Relaxed crystal structures

CaCuFe2O5 (Cmcm), relaxed in r2SCAN:
{"group": "Cmcm", "cell": {"a": 3.02, "b": 10.137, "c": 12.328}, "sites": [["Ca", "4c", 0, 0.5307, 0.25], ["Cu", "4a", 0, 0, 0], ["Fe", "8f", 0, 0.2736, 0.1086], ["O", "4c", 0, 0.2029, 0.25], ["O", "8f", 0, 0.3461, 0.5558], ["O", "8f", 0, 0.0895, 0.6335]]}

FeO(SO4) (P4/n), relaxed in r2SCAN:
{"group": "P4/n", "origin": 2, "cell": {"a": 6.258, "c": 3.88}, "sites": [["Fe", "2c", 0.25, 0.25, 0.3509], ["S", "2b", 0.25, 0.75, 0.5], ["O", "2c", 0.25, 0.25, 0.7778], ["O", "8g", 0.2818, 0.9385, 0.2772]]}

CaFe2O5 (Pmmn), relaxed in r2SCAN:
{"group": "Pmmn", "origin": 2, "cell": {"a": 11.122, "b": 3.473, "c": 5.066}, "sites": [["Ca", "2b", 0.25, 0.75, 0.8965], ["Fe", "4f", 0.4019, 0.25, 0.4188], ["O", "2a", 0.25, 0.25, 0.552], ["O", "4f", 0.5691, 0.25, 0.4013], ["O", "4f", 0.3679, 0.25, 0.094]]}

FeO(SO4) (C2/c), relaxed in r2SCAN:
{"group": "C2/c", "cell": {"a": 6.736, "b": 7.937, "c": 6.639, "beta": 114.37}, "sites": [["Fe", "4a", 0, 0, 0], ["S", "4e", 0, 0.3306, 0.25], ["O", "4e", 0, 0.9261, 0.25], ["O", "8f", 0.0917, 0.2224, 0.1249], ["O", "8f", 0.175, 0.4355, 0.4052]]}
